Relaxed surfaces of OsAsS (P21/c)

Miller indices refer to the conventional cell with roughly a = 5.9 Å, b = 5.9 Å, c = 6.0 Å, beta = 111.6°. A slab's termination, or an adsorbate's site, needn't be the most stable one. Unless it was free, the lattice is the bulk crystal's, which may come from another functional.

A (010) slab (8 As, 8 Os and 8 S atoms), relaxed in r2SCAN:
24
Lattice="5.9499 0 0 -2.1633 5.5917 0 0 0 24.7606" pbc="T T F"
S 4.559 0.983 7.169
As 0.816 3.5 7.161
Os 2.935 4.507 8.036
Os 0.745 1.155 8.092
As 3.02 2.094 8.648
S -0.817 4.559 8.681
S 0.265 1.779 10.137
As 1.979 4.877 10.165
Os 4.034 1.649 10.928
Os -0.215 3.928 10.881
As 1.837 0.7 11.655
S 3.562 3.818 11.661
S 4.643 1.023 13.1
As 0.755 3.495 13.106
Os 2.953 4.445 13.833
Os 0.867 1.132 13.88
As 3.061 2.081 14.596
S -0.817 4.575 14.624
S 0.265 1.763 16.08
As 1.938 4.89 16.113
Os 4.017 1.712 16.725
Os -0.337 3.951 16.668
As 1.898 0.704 17.6
S 3.477 3.778 17.591

A (11-1) slab (12 As, 12 Os and 12 S atoms), relaxed in r2SCAN:
36
Lattice="6.7532 0 0 -3.3362 7.6994 0 0 0 25.5011" pbc="T T F"
S 0.081 5.524 7.309
As 3.351 5.707 7.736
S 5.149 2.382 8.178
As 1.603 2.188 8.463
Os -1.393 4.626 8.88
Os 6.435 0.653 9.045
Os 1.417 4.601 9.014
Os 3.659 0.836 9.051
As -1.592 7.028 9.525
S 1.586 6.787 9.873
As 3.45 4.288 10.45
S -0.115 4.07 10.697
S 3.428 1.91 10.985
As -0.093 1.689 11.229
S -1.599 6.9 11.959
As 1.599 6.686 12.234
Os 1.913 1.411 12.691
Os 3.628 5.311 12.729
Os 4.76 1.378 12.81
Os -0.292 5.178 12.772
As 1.737 3.803 13.267
S 4.935 3.589 13.542
As 0.012 1.1 14.273
S 3.244 0.879 14.517
S 3.452 6.418 14.805
As -0.114 6.201 15.052
S 1.75 3.702 15.628
As 4.928 3.461 15.976
Os 3.014 1.953 16.45
Os 0.237 2.136 16.456
Os 1.919 5.888 16.487
Os -2.024 5.863 16.621
As 5.07 0.601 17.039
S 1.523 0.407 17.323
As -0.015 4.781 17.765
S 3.255 4.965 18.192

A (100) slab (8 As, 8 Os and 8 S atoms), relaxed in r2SCAN:
24
Lattice="5.9168 0 0 0 5.9956 0 0 0 23.7442" pbc="T T F"
S 2.199 1.51 7.345
S 0.759 4.508 7.345
As 5.107 0.124 8.024
Os 0.103 2.331 7.962
As 3.769 3.122 8.024
Os 2.855 5.329 7.962
As 0.788 2.973 10.071
As 2.17 5.971 10.071
Os 5.893 0.775 10.668
Os 2.982 3.772 10.668
S 3.717 1.558 10.996
S 5.159 4.556 10.996
S 0.758 1.439 12.748
S 2.2 4.437 12.748
Os 2.935 2.223 13.077
Os 0.024 5.221 13.077
As 3.746 0.024 13.673
As 5.129 3.022 13.673
As 2.148 2.874 15.72
As 0.81 5.871 15.72
Os 3.062 0.667 15.782
Os 5.814 3.665 15.782
S 5.157 1.488 16.4
S 3.718 4.486 16.4

A (001) slab (8 As, 8 Os and 8 S atoms), relaxed in r2SCAN:
24
Lattice="5.9168 0 0 0 5.9499 0 0 0 24.1494" pbc="T T F"
As 5.104 2.981 7.403
S 3.682 5.785 7.56
Os 2.976 1.962 7.834
S 0.763 1.303 8.178
Os 5.799 5.074 8.227
As 2.165 4.195 8.446
As 3.738 1.825 10.063
S 5.166 4.643 10.321
Os 0.039 0.858 10.446
Os 2.992 4.025 10.928
S 2.204 0.247 11.056
As 0.754 3.068 11.348
As 5.163 0.718 12.801
S 3.712 3.54 13.093
Os 2.925 5.712 13.221
Os 5.878 2.929 13.704
S 0.75 5.093 13.828
As 2.179 1.962 14.086
As 3.752 5.541 15.703
Os 0.118 4.662 15.922
S 5.154 2.483 15.971
Os 2.94 1.825 16.315
S 2.235 3.951 16.589
As 0.813 0.805 16.746

A (10-1) slab (12 As, 12 Os and 12 S atoms), relaxed in r2SCAN:
36
Lattice="5.9168 0 0 0 6.7532 0 0 0 30.0614" pbc="T T F"
S 3.65 1.646 7.167
As 2.747 5.121 7.622
Os 3.145 3.07 8.842
Os 3.124 0.345 8.984
S 5.254 3.382 9.567
As 5.154 0.069 10.076
As 2.28 5.05 10.2
S 2.269 1.843 10.538
Os 0.015 4.83 11.28
Os 0.065 2.002 11.381
S 3.78 5 12.144
As 3.747 1.822 12.448
As 0.807 6.744 12.671
S 0.78 3.523 13.014
Os 3.039 6.545 13.74
Os 2.968 3.705 13.864
S 5.212 6.724 14.574
As 5.203 3.524 14.912
As 2.245 1.683 15.149
S 2.254 5.236 15.487
Os 0.01 1.501 16.198
Os 0.081 5.415 16.322
S 3.738 1.683 17.048
As 3.766 5.216 17.39
As 0.789 3.385 17.613
S 0.821 0.206 17.917
Os 3.024 3.204 18.68
Os 2.973 0.376 18.781
S 5.227 3.363 19.523
As 5.238 0.156 19.862
As 2.196 5.137 19.985
S 2.296 1.824 20.495
Os 0.166 4.861 21.077
Os 0.186 2.136 21.22
As 5.705 0.085 22.439
S 0.692 3.56 22.894
